Relaxed surfaces of ZnSn6Mg5Sb12 (I-4)

Miller indices refer to the conventional cell with roughly a = 6.5 Å, c = 38.7 Å. A slab's termination, or an adsorbate's site, needn't be the most stable one. Unless it was free, the lattice is the bulk crystal's, which may come from another functional.

A (116) slab (15 Mg, 36 Sb, 18 Sn and 3 Zn atoms), relaxed in r2SCAN with the first 24 atoms held:
72
Lattice="9.2134 0 0 0 23.7761 0 0 0 22.9166" pbc="T T F"
Sb 4.621 2.641 10.909
Sb 2.273 6.581 11.007
Sb 6.94 6.578 11.011
Sb 4.614 10.561 11.031
Sb 9.206 10.569 11.02
Sb 6.903 14.546 11.047
Sb 2.31 14.554 11.035
Sb 4.609 18.553 11.033
Sb 9.199 2.53 11.064
Sb 9.211 18.518 11.082
Sb 2.208 22.538 11.068
Sb 7.006 22.521 11.092
Sn 2.303 3.91 11.933
Mg 6.91 3.922 11.941
Sn 4.607 7.884 11.941
Zn 0 0 11.97
Sn 4.607 0 11.97
Mg 0 7.926 11.971
Sn 2.303 11.888 11.97
Mg 6.91 11.888 11.97
Mg 0 15.85 11.97
Sn 4.607 15.892 12
Sn 2.303 19.866 12.008
Mg 6.91 19.854 12
Sb 5.864 21.839 6.515
Sb 5.726 5.81 6.609
Sb 8.208 9.442 6.835
Sb 8.241 17.779 6.772
Sb 7.976 1.746 6.942
Sb 1.124 13.511 7.026
Zn 5.938 3.391 7.509
Mg 5.915 19.298 7.592
Sn 8.26 15.172 7.818
Mg 6.198 11.048 7.982
Mg 3.83 22.941 8.045
Sb 1.099 5.862 8.243
Mg 3.776 6.985 8.243
Sb 3.671 2.04 8.286
Sn 7.635 7.016 8.264
Sb 1.147 21.909 8.304
Sn 7.612 23.032 8.335
Sb 3.623 9.899 8.378
Sn 0.869 10.938 8.36
Sb 5.877 13.842 8.427
Mg 3.184 14.966 8.426
Sb 3.584 17.858 8.386
Sn 0.863 2.993 8.453
Sn 0.936 19.019 8.499
Sb 9.148 23.578 14.601
Sb 7.068 3.721 14.692
Sb 7.077 11.732 14.727
Sb 8.929 15.733 14.71
Sb 2.305 3.949 14.767
Sb 9.176 7.677 14.769
Sb 4.687 7.894 14.786
Sb 2.265 11.931 14.8
Sb 4.661 15.916 14.827
Sb 6.942 19.662 14.758
Sb 2.322 19.875 14.829
Sb 4.685 23.609 14.789
Mg 2.25 1.191 15.043
Mg 2.126 17.074 14.993
Zn 4.725 20.967 14.977
Mg 4.773 5.137 15.095
Mg 2.226 9.185 15.109
Mg 4.74 13.15 15.066
Sn 6.992 1.124 15.92
Sn 6.991 9.123 15.879
Sn 9.154 21.091 16.038
Sn 9.205 5.099 16.09
Sn 9.19 13.192 16.076
Sn 6.887 17.149 16.207

A (100) slab (20 Mg, 48 Sb, 24 Sn and 4 Zn atoms), relaxed in r2SCAN with the first 36 atoms held:
96
Lattice="6.5148 0 0 0 38.6942 0 0 0 27.4645" pbc="T T F"
Zn 0 0 12.104
Mg 3.257 3.174 12.104
Sn 0 6.398 12.104
Sn 3.257 9.674 12.104
Mg 0 12.898 12.104
Mg 3.257 16.173 12.104
Sn 0 19.347 12.104
Sn 3.257 22.507 12.104
Mg 0 25.797 12.104
Mg 3.257 29.021 12.104
Sn 0 32.296 12.104
Sn 3.257 35.535 12.104
Sb 1.571 1.532 13.655
Sb 1.619 8.048 13.733
Sb 4.887 11.3 13.742
Sb 1.609 14.552 13.709
Sb 4.91 24.142 13.713
Sb 1.639 27.395 13.732
Sb 4.886 30.647 13.722
Sb 4.964 37.163 13.675
Sb 4.863 4.795 13.752
Sb 4.808 17.815 13.79
Sb 1.686 20.879 13.81
Sb 1.648 33.899 13.756
Sn 3.257 0 15.361
Sn 0 3.16 15.361
Mg 3.257 6.449 15.361
Mg 0 9.674 15.361
Sn 3.257 12.949 15.361
Sn 0 16.187 15.361
Zn 3.257 19.347 15.361
Mg 0 22.521 15.361
Sn 3.257 25.745 15.361
Sn 0 29.021 15.361
Mg 3.257 32.245 15.361
Mg 0 35.52 15.361
Sb 1.049 7.249 6.841
Sb 3.356 37.117 6.772
Sb 5.505 5.317 7.082
Mg 5.305 35.377 7.652
Sb 1.417 19.332 7.843
Sb 4.98 32.511 8.236
Sb 1.492 35.657 8.33
Mg 3.134 6.359 8.553
Sn 0.27 15.611 8.583
Sn 6.194 29.75 8.556
Sn 2.863 0.62 8.662
Mg 0.395 8.906 8.935
Zn 3.484 19.754 9.132
Mg 2.383 33.036 9.052
Sn 6.184 3.631 9.163
Mg 0.983 21.85 9.152
Sn 2.721 26.722 9.199
Sn 2.422 13.651 9.512
Sb 1.484 17.73 10.27
Sb 4.74 7.941 10.429
Sb 1.513 11.138 10.387
Sb 1.774 24.224 10.365
Sb 5.081 27.611 10.357
Sb 1.615 30.743 10.447
Sb 4.962 1.485 10.488
Sb 1.766 4.846 10.533
Sb 4.892 14.527 10.501
Sb 5.108 21.138 10.465
Sb 5.338 34.289 10.485
Sb 1.752 37.397 10.572
Sb 1.506 18.05 16.892
Sb 1.492 24.193 16.932
Sb 4.664 1.791 16.999
Sb 1.643 11.396 17.017
Sb 4.434 14.942 16.979
Sb 4.81 20.832 16.977
Sb 5.032 27.288 17.035
Sb 4.88 33.874 16.963
Sb 1.483 4.877 17.099
Sb 4.691 8.264 17.107
Sb 1.745 30.485 17.077
Sb 1.774 37.077 17.195
Sn 0.836 32.998 17.953
Zn 6.289 0.407 18.333
Mg 2.275 2.503 18.312
Sn 0.536 7.375 18.266
Sn 3.589 22.978 18.302
Mg 0.875 13.689 18.413
Mg 2.863 28.253 18.53
Sn 0.395 19.967 18.803
Sn 3.578 10.403 18.909
Mg 0.123 25.706 18.912
Sn 2.987 34.958 18.882
Sb 1.765 16.31 19.134
Sb 4.792 13.164 19.229
Sb 1.84 38.679 19.622
Mg 4.467 16.03 19.813
Sb 4.268 24.664 20.382
Sb 2.208 26.596 20.623
Sb 6.416 17.77 20.692

A (110) slab (15 Mg, 36 Sb, 18 Sn and 3 Zn atoms), relaxed in r2SCAN with the first 24 atoms held:
72
Lattice="9.2134 0 0 -4.6067 19.3471 0 0 0 25.9466" pbc="T T F"
Zn 0 0 11.781
Sn 4.607 0 11.781
Sb 2.334 4.795 11.784
Sb 6.88 4.795 11.778
Sn 0 6.398 11.781
Mg 4.607 6.449 11.781
Sb -2.31 11.3 11.789
Sb 2.31 11.3 11.774
Mg 0 12.898 11.781
Sn 4.607 12.949 11.781
Sb -2.399 17.815 11.767
Sb 2.399 17.815 11.795
Sb 0.014 1.532 13.989
Mg 2.303 3.174 14.084
Sn 6.91 3.16 14.084
Sb -0.007 8.048 14.078
Sb 4.614 8.048 14.091
Mg -2.303 9.674 14.084
Sn 2.303 9.674 14.084
Sb 0.003 14.552 14.054
Sb 4.604 14.552 14.115
Sn -2.303 16.187 14.084
Mg 2.303 16.173 14.084
Sb 4.592 1.532 14.18
Sb 6.845 4.583 6.741
Sb 2.218 11.085 6.753
Sb -2.277 17.688 6.805
Sb 2.313 4.574 7.022
Sb -2.271 11.078 7.026
Sb 2.199 17.651 7.077
Sn 4.696 5.924 7.696
Mg -0.107 5.953 7.667
Mg 4.5 12.412 7.68
Sn 0.091 12.454 7.712
Zn -0.127 18.864 7.804
Sn 4.675 18.911 7.756
Mg 6.851 3.346 9.318
Mg 2.223 9.83 9.323
Mg -2.37 16.333 9.328
Sb 4.633 1.575 9.441
Sb 4.496 8.097 9.448
Sn 2.273 3.152 9.469
Sb 0.008 8.065 9.49
Sn 6.872 9.652 9.467
Sb -0.1 14.604 9.495
Sb 4.624 14.568 9.454
Sn 2.279 16.156 9.483
Sb -0.107 1.618 9.643
Sb 6.933 4.822 16.38
Sb 2.187 4.862 16.4
Sn 4.576 6.398 16.401
Sb 2.303 11.326 16.382
Sb -2.415 11.354 16.396
Sn -0.043 12.918 16.392
Sb -2.192 17.824 16.383
Sb 2.137 17.848 16.39
Sn 4.591 19.312 16.369
Zn 4.554 0.127 16.452
Mg -0.08 6.605 16.548
Mg 4.525 13.082 16.562
Sn 2.4 2.69 18.134
Mg 6.779 2.653 18.122
Mg 2.198 9.195 18.189
Sn 7.007 9.198 18.166
Mg -2.365 15.704 18.206
Sn 2.373 15.702 18.173
Sb 0.016 1.372 18.815
Sb 4.632 7.832 18.838
Sb 4.535 1.187 18.912
Sb 0.033 14.296 18.861
Sb -0.071 7.843 19.125
Sb 4.545 14.383 19.105

A (105) slab (15 Mg, 36 Sb, 18 Sn and 3 Zn atoms), relaxed in r2SCAN with the first 30 atoms held:
72
Lattice="6.5148 0 0 -3.2574 25.2899 0 0 0 29.0716" pbc="T T F"
Sb 4.863 2.607 11.509
Sn 0 0.319 11.687
Sb 1.686 23.265 11.944
Zn 3.257 21.094 12.144
Sb 1.706 18.911 12.36
Mg 3.257 16.568 12.592
Sb 1.609 14.295 12.776
Sn 3.257 12.004 13.007
Sb 1.628 9.7 13.183
Sn 3.257 7.4 13.39
Sb 1.619 5.107 13.589
Mg 3.257 2.836 13.805
Sb 1.652 0.534 13.971
Mg 0 23.523 14.188
Sb -1.686 21.267 14.317
Sn 0 18.996 14.636
Sb -1.706 16.739 14.939
Sn 0 14.481 15.093
Sb 4.906 12.166 15.304
Mg 0 9.867 15.466
Sb 4.887 7.589 15.691
Mg 0 5.303 15.882
Sb 4.896 3.01 16.08
Sn 0 0.699 16.264
Sb 1.605 23.701 16.493
Sn 3.257 21.414 16.671
Sb 1.686 19.069 16.928
Zn 3.257 16.899 17.128
Sb 1.706 14.715 17.344
Mg 3.257 12.372 17.576
Sb 1.287 22.961 7.073
Sb 1.37 18.294 7.625
Sb 1.604 13.84 7.893
Mg 2.723 20.732 8.04
Zn 3.142 24.288 8.107
Sb 1.394 9.373 8.202
Sb 1.169 4.804 8.633
Sn 2.885 16.174 8.654
Sn 2.804 11.538 8.968
Mg 2.685 7.067 9.268
Sb 1.728 0.195 9.397
Mg 2.894 2.886 9.542
Sn 0.073 23.119 9.63
Sb -1.738 20.934 9.946
Sn 0.001 18.709 10.093
Mg 0.109 13.989 10.385
Sb -1.498 16.318 10.406
Sb 4.949 11.746 10.737
Mg 0.124 9.424 10.785
Sb 4.883 7.195 11.053
Sn 0.054 4.898 11.204
Sb 1.661 10.055 17.749
Sn 3.235 7.709 18.014
Sb 1.603 5.427 18.175
Sn 3.341 3.198 18.487
Sb 1.653 0.905 18.578
Sb -1.564 21.709 18.91
Mg 0.147 23.999 18.927
Sb -1.505 17.189 19.147
Mg 0.093 19.472 19.253
Sn -0.507 10.285 19.488
Sn -0.084 14.754 19.57
Mg -0.492 5.524 20.054
Sb 4.561 12.657 20.141
Mg 6.002 1.079 20.403
Sb 4.656 8.007 20.438
Sn 2.785 21.845 20.684
Sn 2.869 17.207 20.891
Sb 4.528 3.362 20.993
Sb 2.012 14.675 21.497
Sb 1.453 24.056 21.474
Sb 1.568 19.534 21.716

A (103) slab (20 Mg, 48 Sb, 24 Sn and 4 Zn atoms), relaxed in r2SCAN with the first 34 atoms held:
96
Lattice="13.0297 0 0 -3.2574 21.675 0 0 0 25.9506" pbc="T T F"
Sb -1.706 15.142 10.882
Sb 4.808 15.142 10.882
Sn 3.257 5.697 11.522
Sn 9.772 5.697 11.522
Sn 3.257 20.089 11.492
Sn 9.772 20.089 11.492
Sn 0 12.98 11.551
Sn 6.515 12.98 11.551
Sb 1.619 3.511 12.243
Sb 8.133 3.511 12.243
Sb -1.609 10.776 12.288
Sb 4.906 10.776 12.288
Sb 1.686 17.867 12.281
Sb 8.201 17.867 12.281
Mg 3.257 1.351 12.975
Mg 9.772 1.351 12.975
Mg 0 8.575 12.975
Mg 6.515 8.575 12.975
Zn 3.257 15.801 12.975
Zn 9.772 15.801 12.975
Sb 4.887 6.41 13.717
Sb 11.401 6.41 13.717
Sb 1.706 13.725 13.687
Sb 8.221 13.725 13.687
Sb -1.605 20.824 13.666
Sb 4.91 20.824 13.666
Mg 0 4.229 14.429
Mg 6.515 4.229 14.429
Mg 0 18.634 14.406
Mg 6.515 18.634 14.406
Mg 3.257 11.499 14.452
Mg 9.772 11.499 14.452
Sb -1.686 16.468 15.05
Sb 4.829 16.468 15.05
Sb 1.268 16.628 7.555
Sb 1.317 2.041 7.671
Sb 11.111 9.324 7.71
Sb 8.826 3.115 7.833
Sb 5.619 10.456 7.898
Sb 8.733 17.336 7.929
Zn 3.099 18.173 8.269
Mg 9.423 0.517 8.82
Mg -0.661 7.113 8.787
Mg -0.697 21.538 8.821
Mg 6.118 7.813 8.917
Mg 9.325 14.714 8.936
Mg 2.788 14.776 8.991
Sb 10.991 4.574 9.15
Sb -2.097 18.969 9.103
Sb 4.858 5.183 9.162
Sb 7.794 12.031 9.162
Sb 1.547 12.277 9.182
Sb 4.994 19.552 9.26
Mg 3.137 3.014 9.461
Mg -0.178 10.17 9.649
Sn 6.73 3.06 9.879
Sn 3.502 10.299 9.926
Sn -0.087 2.646 10.025
Sn 9.691 10.004 10.037
Sn 0.006 17.222 10.041
Sn 6.692 17.292 10.018
Sb 4.899 0.663 10.471
Sb 1.681 7.91 10.465
Sb 11.313 0.507 10.819
Sb 8.09 7.828 10.822
Sb 4.877 2.156 15.082
Sb 1.585 9.407 15.059
Sb 11.349 1.92 15.346
Sb 8.071 9.246 15.404
Sn 2.985 7.085 15.818
Sn -0.01 14.265 15.855
Sn 6.387 14.311 15.89
Sn -3.208 21.341 15.927
Sn 3.105 21.592 15.904
Sn 9.948 7.107 16.017
Sn 2.391 2.495 16.327
Sn 5.334 9.968 16.362
Sn 2.404 16.937 16.38
Sb 8.296 4.862 16.535
Sb -1.449 11.885 16.545
Sb 8.22 19.123 16.598
Sb 1.008 19.815 16.795
Mg 6.629 21.376 16.806
Sb 0.949 5.346 16.861
Sb 4.209 12.702 16.873
Mg 6.765 7.068 17.112
Zn 9.793 13.383 17.557
Sn 10.064 17.112 17.627
Sn 0.522 9.919 17.695
Sb 2.237 0.014 17.772
Sn 9.855 2.818 17.89
Sb -0.927 7.316 17.913
Sb 2.127 14.493 17.855
Sb 4.381 7.964 18.139
Sb 7.999 15.063 18.129
Sb 7.813 0.713 18.22

A (106) slab (25 Mg, 60 Sb, 30 Sn and 5 Zn atoms), relaxed in r2SCAN with the first 24 atoms held:
120
Lattice="6.5148 0 0 0 55.0017 0 0 0 23.6962" pbc="T T F"
Sb 1.571 54.977 11.743
Mg 3.257 2.233 11.82
Sb 1.652 4.545 11.812
Sb 1.619 9.134 11.846
Sn 3.257 29.724 11.809
Sb 1.605 32.018 11.839
Sn 3.257 34.317 11.819
Sb 1.639 36.635 11.845
Mg 3.257 6.852 11.856
Sn 3.257 11.435 11.855
Sb 1.628 13.744 11.858
Sn 3.257 16.055 11.891
Sb 1.609 18.357 11.869
Mg 3.257 20.638 11.891
Sb 1.706 22.992 11.872
Zn 3.257 25.186 11.855
Sb 1.686 27.366 11.853
Mg 3.257 38.936 11.855
Sb 1.629 41.231 11.872
Mg 3.257 43.52 11.855
Sb 1.648 45.824 11.902
Sn 3.257 48.149 11.901
Sn 3.257 52.687 11.855
Sb 1.551 50.411 11.953
Sb 1.269 9.201 6.926
Sb 1.422 13.872 6.876
Sb 1.592 31.932 6.92
Sb 1.46 50.489 6.926
Sb 1.611 18.397 6.991
Sb 1.318 27.65 7.019
Sb 1.602 36.599 6.971
Sb 1.241 45.856 6.967
Sb 1.485 4.491 7.095
Sb 1.405 22.905 7.114
Sb 1.432 41.164 7.092
Sb 1.398 54.982 7.217
Mg 2.775 6.988 7.674
Mg 2.708 11.461 7.711
Mg 2.739 25.364 7.734
Mg 2.761 43.643 7.689
Mg 2.738 48.079 7.721
Sn 2.803 15.989 7.828
Sn 2.833 34.19 7.795
Sn 2.899 20.679 7.929
Zn 2.731 29.706 7.852
Sn 2.883 38.902 7.885
Sn 2.789 52.634 7.879
Sn 2.877 2.226 7.961
Sn 0.064 9.169 9.428
Mg 0.128 13.707 9.434
Mg 0.137 31.976 9.399
Sn 6.506 4.598 9.506
Sb 4.865 6.89 9.545
Sb 4.896 11.461 9.518
Mg 0.094 18.289 9.47
Sn 0.042 27.499 9.496
Sb 4.85 29.778 9.459
Mg 0.103 36.592 9.465
Sn 6.51 41.329 9.541
Sn 0.073 45.877 9.492
Sb 4.887 48.162 9.549
Mg 0.147 50.38 9.466
Sb 5.07 2.135 9.633
Sb 4.952 16.013 9.609
Sn 0.005 23.045 9.587
Sb 4.986 34.302 9.559
Sb 5.012 38.913 9.635
Sb 4.862 43.605 9.555
Sb 5.002 52.717 9.595
Zn 0.026 54.887 9.576
Sb 5.029 20.626 9.682
Sb 4.784 25.265 9.662
Sb 4.941 25.213 13.937
Sb 4.853 2.163 14.134
Sn 0.007 4.43 14.133
Sb 5.019 6.845 14.067
Sb 4.958 11.468 14.132
Sn 6.487 22.83 14.137
Sb 4.968 29.766 14.08
Sb 5.026 43.563 14.08
Sb 5.045 48.27 14.133
Mg 0.09 9.183 14.238
Sb 4.923 16.005 14.22
Sb 4.807 20.566 14.217
Mg 0.098 27.477 14.208
Sb 4.889 34.301 14.166
Sb 4.862 38.86 14.162
Sn 6.509 41.139 14.194
Zn 0.095 50.506 14.189
Sb 4.926 52.593 14.187
Sn 0.075 54.907 14.21
Mg 0.149 13.765 14.284
Sn 0.051 18.324 14.281
Mg 0.135 32.074 14.276
Sn 0.066 36.584 14.255
Mg 0.103 45.912 14.28
Sn 2.884 6.837 15.807
Sn 2.873 25.13 15.767
Sn 2.906 43.507 15.834
Sn 2.818 48.212 15.823
Sn 2.81 11.534 15.913
Zn 2.749 20.541 15.878
Sn 2.814 29.785 15.86
Mg 2.664 52.6 15.922
Mg 2.775 2.143 16.015
Mg 2.737 16.074 16.006
Mg 2.719 34.317 15.988
Mg 2.766 38.777 16.035
Sb 1.493 22.817 16.548
Sb 1.412 4.594 16.602
Sb 1.444 41.259 16.634
Sb 1.221 50.26 16.631
Sb 1.594 9.127 16.729
Sb 1.418 18.449 16.706
Sb 1.579 27.398 16.71
Sb 1.656 45.821 16.739
Sb 1.302 54.901 16.701
Sb 1.446 31.904 16.825
Sb 1.256 36.562 16.767
Sb 1.435 13.664 16.852

A (118) slab (20 Mg, 48 Sb, 24 Sn and 4 Zn atoms), relaxed in r2SCAN with the first 40 atoms held:
96
Lattice="9.2134 0 0 4.6067 26.7181 0 0 0 28.344" pbc="T T F"
Sn 2.303 3.876 11.688
Mg 6.91 3.887 11.698
Sb 4.614 10.588 11.728
Sb 9.206 10.598 11.718
Sn 4.607 7.81 12.253
Mg 9.213 7.847 12.289
Sb 6.903 14.531 12.303
Sb 11.524 14.542 12.293
Sn 2.303 11.77 12.844
Mg 6.91 11.77 12.844
Sb 4.609 18.501 12.851
Sb 9.211 18.459 12.895
Sn 4.607 15.731 13.436
Mg 9.213 15.694 13.4
Sb 11.421 22.442 13.446
Sb 7.006 22.422 13.466
Sb 4.621 26.304 13.832
Mg 6.91 19.654 13.991
Sn 11.517 19.664 14.001
Sb 9.199 26.173 13.97
Sb 2.334 3.47 14.485
Sb 6.88 3.474 14.481
Sn 4.607 23.541 14.512
Zn 9.213 23.541 14.512
Mg 2.303 0.71 15.034
Sn 6.91 0.699 15.024
Sb 4.599 7.421 15.054
Sb 9.221 7.411 15.064
Sn 9.213 4.633 15.589
Mg 4.607 4.67 15.625
Sb 2.296 11.354 15.639
Sb 6.917 11.365 15.628
Mg 2.303 8.593 16.18
Sn 6.91 8.593 16.18
Sb 4.604 15.282 16.231
Sb 9.216 15.324 16.187
Mg 4.607 12.517 16.736
Sn 9.213 12.554 16.771
Sb 11.612 19.245 16.802
Sb 6.814 19.265 16.781
Sb 5.441 6.038 6.95
Sb 8.082 9.828 7.438
Sb 5.24 14.269 7.942
Mg 5.923 11.603 8.196
Sb 9.795 13.969 8.341
Sb 9.936 5.676 8.573
Mg 3.608 7.337 8.624
Sn 7.475 7.258 8.555
Sb 8.029 17.723 8.574
Zn 5.032 4.214 8.651
Sb 3.52 10.211 9.061
Sn 9.931 11.247 9.095
Sb 10.015 21.73 9.292
Sn 7.415 15.064 9.503
Mg 3.036 14.974 9.583
Sb 11.851 25.803 9.679
Mg 6.002 19.114 9.923
Sb 7.119 25.749 9.878
Sb 9.265 3.331 10.02
Sb 3.435 17.943 10.172
Sn 9.928 19.021 10.239
Sn 7.793 23.08 10.291
Sb 4.652 2.671 10.665
Mg 12.046 23.14 10.747
Sb 5.486 21.718 10.951
Sb 2.234 6.643 11.099
Sn 9.543 26.533 11.136
Zn 4.737 26.02 11.172
Sb 6.929 6.678 11.269
Sb 8.861 22.863 17.015
Zn 4.603 20.494 17.347
Sn 6.894 16.499 17.357
Mg 11.503 16.462 17.381
Sb 4.621 23.13 17.355
Mg 11.24 24.113 17.564
Sb 2.252 0.03 17.841
Sb 6.866 0.203 17.864
Sn 9.192 20.238 18.224
Sn 4.467 1.573 18.371
Mg 9.24 1.603 18.352
Sb 9.278 4.327 18.415
Sb 4.391 4.33 18.463
Sn 6.963 23.994 18.845
Mg 6.856 5.551 18.864
Sb 2.535 8.042 18.928
Sb 6.849 8.315 19.025
Mg 9.404 9.376 19.423
Sb 4.698 11.973 19.563
Sb 9.241 12.187 19.612
Sn 4.456 17.829 19.882
Sn 2.494 13.568 19.973
Mg 6.838 13.721 20.001
Sn 2.194 5.404 20.059
Sb 6.963 16.454 20.174
Sb 11.308 16.265 20.291
Sn 4.567 9.222 20.59

A (110) slab (30 Mg, 72 Sb, 36 Sn and 6 Zn atoms), relaxed in r2SCAN:
144
Lattice="9.2134 0 0 0 38.6942 0 0 0 28.3312" pbc="T T F"
Sb 4.628 14.425 6.824
Sb 4.849 1.514 6.937
Sb 0.013 7.856 6.859
Sb 9.112 14.252 7.105
Sb 4.527 7.816 7.211
Sb 0.153 1.482 7.266
Sn 2.146 9.201 7.837
Mg 2.287 15.68 7.757
Sn 6.807 15.711 7.819
Sn 6.999 2.849 7.88
Mg 6.966 9.19 7.857
Mg 2.567 2.767 8.007
Zn 5.527 38.589 8.889
Sb 2.346 24.001 8.991
Sb 7.028 30.629 9.047
Sn 4.533 19.74 9.055
Mg 4.641 13.059 9.304
Sb 6.994 24.006 9.314
Sb 7.571 36.981 9.334
Sb 2.247 17.914 9.436
Sb 2.5 30.571 9.391
Mg 0.069 6.672 9.451
Sb 6.794 17.915 9.525
Sb 2.362 11.361 9.591
Sn 9.197 12.916 9.587
Sb 7.023 4.967 9.705
Sn 4.615 6.486 9.697
Sb 6.854 11.328 9.655
Sn 0.385 0.264 9.813
Sb 2.267 4.893 9.78
Zn 9.13 18.962 10.008
Sn 0.194 25.311 9.978
Mg 4.579 25.376 9.978
Mg 0.072 31.931 10.086
Sn 4.881 31.928 10.051
Sb 3.201 38.11 10.247
Mg 2.368 22.665 11.532
Mg 6.96 29.267 11.553
Sb 4.543 14.55 11.736
Sn 2.265 16.227 11.719
Sb 4.53 20.864 11.733
Sb 0.013 21.016 11.679
Sn 6.813 22.529 11.724
Sb 0.012 27.539 11.672
Mg 6.839 16.208 11.811
Sb 4.765 27.479 11.824
Sn 2.408 29.072 11.791
Sb 4.76 34.109 11.793
Sn 7.106 35.716 11.836
Sb 4.306 1.494 11.904
Mg 6.774 3.184 11.878
Sb 9.127 8.152 11.888
Mg 2.255 9.75 11.946
Sb 9.161 14.598 11.879
Sb 0.225 34.099 11.861
Mg 2.513 35.811 11.913
Sb 4.553 8.122 12.01
Sn 6.823 9.803 12.037
Sb 9.098 1.65 12.213
Sn 2.118 3.361 12.165
Sb 2.358 24.317 13.868
Sb 2.423 17.85 14.02
Sn 0.042 19.378 13.979
Zn 4.599 19.437 13.951
Mg 0.014 25.9 14
Sb 7.062 30.791 13.973
Sb 6.803 17.901 14.087
Sb 7.044 24.115 14.085
Sn 4.75 25.831 14.149
Sb 2.455 30.727 14.108
Mg 4.731 32.403 14.098
Sb 6.776 4.768 14.246
Sn 9.07 6.484 14.182
Sb 2.151 11.38 14.224
Sn 4.427 13.07 14.157
Mg 9.089 13.056 14.233
Sn 0.18 32.417 14.174
Sb 7.017 37.248 14.244
Mg 4.593 6.553 14.331
Sb 2.184 37.198 14.311
Sn 4.564 0.031 14.352
Zn 0.007 0.09 14.38
Sb 6.758 11.444 14.358
Sb 2.249 4.97 14.463
Sb 4.722 20.997 16.118
Sn 2.488 22.708 16.166
Sb 0.053 27.47 16.321
Sn 6.997 29.15 16.294
Mg 2.094 16.464 16.418
Sb 0.3 20.841 16.427
Sb 4.693 27.5 16.443
Mg 2.351 29.097 16.385
Sb 9.055 8.132 16.508
Sn 2.199 9.725 16.54
Sb 4.381 14.752 16.47
Sb 9.06 14.762 16.539
Sn 6.714 16.368 16.495
Mg 7.046 22.531 16.453
Sb 4.659 33.945 16.452
Mg 6.981 35.556 16.52
Sb 0.076 1.517 16.598
Sn 7.007 3.182 16.607
Sb 0.064 33.897 16.595
Sn 2.341 35.574 16.612
Sb 4.594 1.669 16.652
Sb 4.595 8.192 16.66
Mg 2.239 3.318 16.799
Mg 6.86 9.92 16.778
Sb 1.406 18.763 18.084
Mg 4.534 12.584 18.245
Sn 8.939 12.581 18.28
Zn 4.69 38.309 18.323
Mg 0.028 6.029 18.353
Sn 4.413 5.964 18.353
Sn 4.222 19.611 18.518
Sb 2.34 24.24 18.551
Sb 6.797 24.314 18.626
Sn 9.205 25.833 18.634
Sb 2.245 30.708 18.74
Sb 6.966 30.675 18.676
Sn 4.623 32.264 18.744
Sb 7.026 37.262 18.806
Sb 2.107 11.224 18.94
Mg 4.538 26.019 18.88
Sb 2.36 37.261 18.895
Sb 6.826 4.659 19.017
Sb 6.249 17.634 18.997
Mg 9.179 32.406 19.027
Sn 0.074 0.393 19.276
Sb 2.261 4.654 19.341
Sb 6.792 11.282 19.284
Zn 8.293 19.242 19.442
Mg 2.04 22.114 20.325
Sn 6.821 22.196 20.451
Sn 2.46 28.549 20.494
Mg 6.854 28.537 20.474
Sn 7.013 35.058 20.513
Mg 2.32 35.027 20.575
Sb 4.454 20.829 21.065
Sb 0.079 27.163 21.12
Sb 4.708 33.6 21.226
Sb 8.971 20.861 21.394
Sb 4.594 27.203 21.472
Sb 9.192 33.772 21.507
